Relaxed structures from a DFT study of Ta(HCl)N adsorbed on N-terminated ε-TaN(10-11)

They can include metastable forms and reference structures, such as a clean host or a free molecule. Learned potentials proposed many of the starting structures, and made any amorphous part.

A slab (ClHN49Ta49), relaxed in rev-vdW-DF2 with the first 56 atoms held:
100
Lattice="10.7408 0 0 0 10.4199 0 0 0 27.5" pbc="T T F"
N 3.712 1.023 6
N 9.083 3.628 6
N 3.712 6.233 6
N 9.083 8.838 6
Ta 5.541 0 6.553
Ta 0.17 2.605 6.553
Ta 5.541 5.21 6.553
Ta 0.17 7.815 6.553
Ta 2.224 0 6.961
N 7.594 0.559 6.961
Ta 7.594 2.605 6.961
N 2.224 3.164 6.961
Ta 2.224 5.21 6.961
N 7.594 5.769 6.961
Ta 7.594 7.815 6.961
N 2.224 8.374 6.961
Ta 9.648 0 7.369
Ta 4.277 2.605 7.369
Ta 9.648 5.21 7.369
Ta 4.277 7.815 7.369
N 0.735 1.023 7.922
N 6.106 3.628 7.922
N 0.735 6.233 7.922
N 6.106 8.838 7.922
N 5.292 1.023 8.447
N 10.662 3.628 8.447
N 5.292 6.233 8.447
N 10.662 8.838 8.447
Ta 7.12 0 9
Ta 1.75 2.605 9
Ta 7.12 5.21 9
Ta 1.75 7.815 9
Ta 3.803 0 9.408
N 9.174 0.559 9.408
Ta 9.174 2.605 9.408
N 3.803 3.164 9.408
Ta 3.803 5.21 9.408
N 9.174 5.769 9.408
Ta 9.174 7.815 9.408
N 3.803 8.374 9.408
Ta 0.486 0 9.816
Ta 5.857 2.605 9.816
Ta 0.486 5.21 9.816
Ta 5.857 7.815 9.816
N 2.315 1.023 10.369
N 7.685 3.628 10.369
N 2.315 6.233 10.369
N 7.685 8.838 10.369
N 6.872 1.023 10.894
N 1.501 3.628 10.894
N 6.872 6.233 10.894
N 1.501 8.838 10.894
Ta 8.7 0 11.447
Ta 3.33 2.605 11.447
Ta 8.7 5.21 11.447
Ta 3.33 7.815 11.447
Ta 5.396 5.2 11.846
N 0.017 5.792 11.797
Ta 5.384 10.412 11.846
N 0.011 0.547 11.867
Ta 0.022 2.587 11.863
N 5.38 3.162 11.857
Ta 0.008 7.825 11.887
N 5.385 8.373 11.857
Ta 7.436 2.603 12.264
Ta 2.086 5.196 12.252
Ta 7.448 7.83 12.279
Ta 2.058 10.414 12.269
N 3.892 1.017 12.791
N 9.28 3.618 12.803
N 3.926 6.226 12.785
N 9.253 8.848 12.846
N 3.026 3.581 13.346
N 8.429 6.193 13.318
N 3.043 8.805 13.339
N 8.409 1.006 13.361
Ta 10.412 5.195 13.829
Ta 10.315 0.017 13.918
Ta 4.961 2.628 13.926
Ta 4.982 7.818 13.946
Ta 6.848 0.006 14.26
N 1.595 0.579 14.335
Ta 1.463 2.606 14.309
N 6.971 3.191 14.294
N 1.682 5.788 14.289
Ta 1.531 7.78 14.254
N 6.972 8.425 14.297
Ta 6.971 5.213 14.466
Ta 3.706 0.044 14.6
Ta 3.751 5.247 14.6
Ta 9.007 2.717 14.659
Ta 8.967 7.62 14.74
N 5.356 0.974 15.154
N 5.342 6.206 15.186
N 0.013 3.673 15.282
N 10.712 8.758 15.256
N 8.114 6.308 16.015
H 0.133 9.061 16.229
Ta 9.485 5.027 16.391
Cl 10.686 5.128 18.392

A slab (ClHN49Ta49), relaxed in rev-vdW-DF2 with the first 56 atoms held:
100
Lattice="10.7408 0 0 0 10.4199 0 0 0 27.5" pbc="T T F"
N 3.712 1.023 6
N 9.083 3.628 6
N 3.712 6.233 6
N 9.083 8.838 6
Ta 5.541 0 6.553
Ta 0.17 2.605 6.553
Ta 5.541 5.21 6.553
Ta 0.17 7.815 6.553
Ta 2.224 0 6.961
N 7.594 0.559 6.961
Ta 7.594 2.605 6.961
N 2.224 3.164 6.961
Ta 2.224 5.21 6.961
N 7.594 5.769 6.961
Ta 7.594 7.815 6.961
N 2.224 8.374 6.961
Ta 9.648 0 7.369
Ta 4.277 2.605 7.369
Ta 9.648 5.21 7.369
Ta 4.277 7.815 7.369
N 0.735 1.023 7.922
N 6.106 3.628 7.922
N 0.735 6.233 7.922
N 6.106 8.838 7.922
N 5.292 1.023 8.447
N 10.662 3.628 8.447
N 5.292 6.233 8.447
N 10.662 8.838 8.447
Ta 7.12 0 9
Ta 1.75 2.605 9
Ta 7.12 5.21 9
Ta 1.75 7.815 9
Ta 3.803 0 9.408
N 9.174 0.559 9.408
Ta 9.174 2.605 9.408
N 3.803 3.164 9.408
Ta 3.803 5.21 9.408
N 9.174 5.769 9.408
Ta 9.174 7.815 9.408
N 3.803 8.374 9.408
Ta 0.486 0 9.816
Ta 5.857 2.605 9.816
Ta 0.486 5.21 9.816
Ta 5.857 7.815 9.816
N 2.315 1.023 10.369
N 7.685 3.628 10.369
N 2.315 6.233 10.369
N 7.685 8.838 10.369
N 6.872 1.023 10.894
N 1.501 3.628 10.894
N 6.872 6.233 10.894
N 1.501 8.838 10.894
Ta 8.7 0 11.447
Ta 3.33 2.605 11.447
Ta 8.7 5.21 11.447
Ta 3.33 7.815 11.447
Ta 5.391 5.205 11.848
N 0.018 5.787 11.8
Ta 5.386 10.414 11.846
N 0.01 0.543 11.869
Ta 0.029 2.583 11.86
N 5.383 3.166 11.858
Ta 0.007 7.817 11.861
N 5.386 8.373 11.857
Ta 7.44 2.601 12.267
Ta 2.083 5.201 12.255
Ta 7.444 7.825 12.274
Ta 2.06 10.414 12.268
N 3.896 1.02 12.791
N 9.287 3.616 12.807
N 3.92 6.234 12.791
N 9.251 8.838 12.825
N 3.034 3.585 13.342
N 8.424 6.192 13.316
N 3.036 8.814 13.341
N 8.416 1.002 13.376
Ta 10.41 5.195 13.841
Ta 4.962 2.641 13.927
Ta 4.987 7.826 13.947
Ta 10.334 10.382 13.95
Ta 6.844 0.011 14.257
N 1.611 0.578 14.323
Ta 1.479 2.597 14.299
N 6.981 3.21 14.297
N 1.672 5.794 14.301
Ta 1.481 7.807 14.267
N 6.976 8.434 14.287
Ta 6.961 5.232 14.465
Ta 3.715 0.044 14.594
Ta 3.75 5.242 14.598
Ta 9.016 2.72 14.653
Ta 9.009 7.665 14.72
N 5.357 0.988 15.159
N 5.334 6.215 15.194
N 10.705 8.721 15.168
N 0.047 3.644 15.298
N 8.128 6.302 16.007
Ta 9.479 5.023 16.333
Cl 1.04 5.086 17.743
H 0.888 6.09 18.561

A slab (ClHN49Ta49), relaxed in rev-vdW-DF2 with the first 56 atoms held:
100
Lattice="10.7408 0 0 0 10.4199 0 0 0 27.5" pbc="T T F"
N 3.712 1.023 6
N 9.083 3.628 6
N 3.712 6.233 6
N 9.083 8.838 6
Ta 5.541 0 6.553
Ta 0.17 2.605 6.553
Ta 5.541 5.21 6.553
Ta 0.17 7.815 6.553
Ta 2.224 0 6.961
N 7.594 0.559 6.961
Ta 7.594 2.605 6.961
N 2.224 3.164 6.961
Ta 2.224 5.21 6.961
N 7.594 5.769 6.961
Ta 7.594 7.815 6.961
N 2.224 8.374 6.961
Ta 9.648 0 7.369
Ta 4.277 2.605 7.369
Ta 9.648 5.21 7.369
Ta 4.277 7.815 7.369
N 0.735 1.023 7.922
N 6.106 3.628 7.922
N 0.735 6.233 7.922
N 6.106 8.838 7.922
N 5.292 1.023 8.447
N 10.662 3.628 8.447
N 5.292 6.233 8.447
N 10.662 8.838 8.447
Ta 7.12 0 9
Ta 1.75 2.605 9
Ta 7.12 5.21 9
Ta 1.75 7.815 9
Ta 3.803 0 9.408
N 9.174 0.559 9.408
Ta 9.174 2.605 9.408
N 3.803 3.164 9.408
Ta 3.803 5.21 9.408
N 9.174 5.769 9.408
Ta 9.174 7.815 9.408
N 3.803 8.374 9.408
Ta 0.486 0 9.816
Ta 5.857 2.605 9.816
Ta 0.486 5.21 9.816
Ta 5.857 7.815 9.816
N 2.315 1.023 10.369
N 7.685 3.628 10.369
N 2.315 6.233 10.369
N 7.685 8.838 10.369
N 6.872 1.023 10.894
N 1.501 3.628 10.894
N 6.872 6.233 10.894
N 1.501 8.838 10.894
Ta 8.7 0 11.447
Ta 3.33 2.605 11.447
Ta 8.7 5.21 11.447
Ta 3.33 7.815 11.447
N 0.011 5.771 11.847
Ta 5.392 10.403 11.848
N 0.012 0.556 11.86
Ta 0.025 2.598 11.867
N 5.38 3.159 11.853
Ta 5.387 5.202 11.858
Ta 0.017 7.811 11.86
N 5.388 8.363 11.863
Ta 2.071 0 12.259
Ta 7.442 2.6 12.253
Ta 2.059 5.209 12.272
Ta 7.443 7.819 12.27
N 3.905 1.016 12.785
N 9.289 3.645 12.819
N 3.901 6.231 12.805
N 9.266 8.841 12.799
N 8.404 0.992 13.347
N 3.038 3.596 13.347
N 3.054 8.825 13.321
N 8.398 6.202 13.351
Ta 10.333 0.004 13.932
Ta 4.953 2.614 13.922
Ta 10.342 5.248 13.908
Ta 4.984 7.823 13.941
Ta 6.859 -0.001 14.272
N 1.631 0.58 14.31
Ta 1.517 2.578 14.284
N 6.965 3.171 14.273
Ta 6.868 5.177 14.307
N 1.614 5.821 14.317
Ta 1.521 7.839 14.265
N 7.001 8.407 14.33
Ta 3.721 0.033 14.592
Ta 8.991 2.652 14.628
Ta 3.729 5.239 14.605
Ta 9.047 7.82 14.671
N 0.026 8.797 15.133
N 5.368 0.985 15.158
N 5.372 6.175 15.179
N 0.134 3.614 15.38
N 9.437 6.178 15.815
Ta 9.64 4.472 16.581
Cl 8.43 3.564 18.59
H 8.849 4.044 19.8

A slab (ClHN49Ta49), relaxed in rev-vdW-DF2 with the first 56 atoms held:
100
Lattice="10.7408 0 0 0 10.4199 0 0 0 27.5" pbc="T T F"
N 3.712 1.023 6
N 9.083 3.628 6
N 3.712 6.233 6
N 9.083 8.838 6
Ta 5.541 0 6.553
Ta 0.17 2.605 6.553
Ta 5.541 5.21 6.553
Ta 0.17 7.815 6.553
Ta 2.224 0 6.961
N 7.594 0.559 6.961
Ta 7.594 2.605 6.961
N 2.224 3.164 6.961
Ta 2.224 5.21 6.961
N 7.594 5.769 6.961
Ta 7.594 7.815 6.961
N 2.224 8.374 6.961
Ta 9.648 0 7.369
Ta 4.277 2.605 7.369
Ta 9.648 5.21 7.369
Ta 4.277 7.815 7.369
N 0.735 1.023 7.922
N 6.106 3.628 7.922
N 0.735 6.233 7.922
N 6.106 8.838 7.922
N 5.292 1.023 8.447
N 10.662 3.628 8.447
N 5.292 6.233 8.447
N 10.662 8.838 8.447
Ta 7.12 0 9
Ta 1.75 2.605 9
Ta 7.12 5.21 9
Ta 1.75 7.815 9
Ta 3.803 0 9.408
N 9.174 0.559 9.408
Ta 9.174 2.605 9.408
N 3.803 3.164 9.408
Ta 3.803 5.21 9.408
N 9.174 5.769 9.408
Ta 9.174 7.815 9.408
N 3.803 8.374 9.408
Ta 0.486 0 9.816
Ta 5.857 2.605 9.816
Ta 0.486 5.21 9.816
Ta 5.857 7.815 9.816
N 2.315 1.023 10.369
N 7.685 3.628 10.369
N 2.315 6.233 10.369
N 7.685 8.838 10.369
N 6.872 1.023 10.894
N 1.501 3.628 10.894
N 6.872 6.233 10.894
N 1.501 8.838 10.894
Ta 8.7 0 11.447
Ta 3.33 2.605 11.447
Ta 8.7 5.21 11.447
Ta 3.33 7.815 11.447
N 0.006 5.774 11.835
Ta 5.401 10.394 11.849
N 0.018 0.557 11.85
Ta 0.025 2.597 11.859
N 5.381 3.161 11.854
Ta 5.379 5.206 11.864
Ta 0.015 7.816 11.858
N 5.392 8.354 11.871
Ta 7.431 2.603 12.268
Ta 2.07 5.188 12.253
Ta 7.454 7.824 12.288
Ta 2.08 10.419 12.263
N 3.925 1.009 12.786
N 9.263 3.617 12.789
N 3.884 6.236 12.807
N 9.271 8.853 12.811
N 8.422 1.013 13.344
N 3.078 3.597 13.346
N 3.049 8.811 13.341
N 8.396 6.203 13.371
Ta 10.355 0.046 13.92
Ta 4.984 2.589 13.93
Ta 10.282 5.216 13.862
Ta 4.985 7.798 13.946
N 1.571 5.776 14.218
N 1.668 0.594 14.309
Ta 1.547 2.59 14.273
N 7.001 3.173 14.342
Ta 6.822 5.183 14.27
Ta 1.508 7.827 14.284
N 7.017 8.403 14.337
Ta 6.88 10.405 14.274
Ta 3.736 0.031 14.595
Ta 9.101 2.631 14.607
Ta 3.644 5.196 14.697
Ta 9.154 7.821 14.671
N 0.06 8.891 15.119
N 5.384 0.959 15.164
N 5.343 6.147 15.167
N 0.031 3.608 15.288
N 10.181 6.34 15.708
Ta 0.95 5.163 16.164
H 0.054 2.641 17.439
Cl 0.683 3.621 18.17
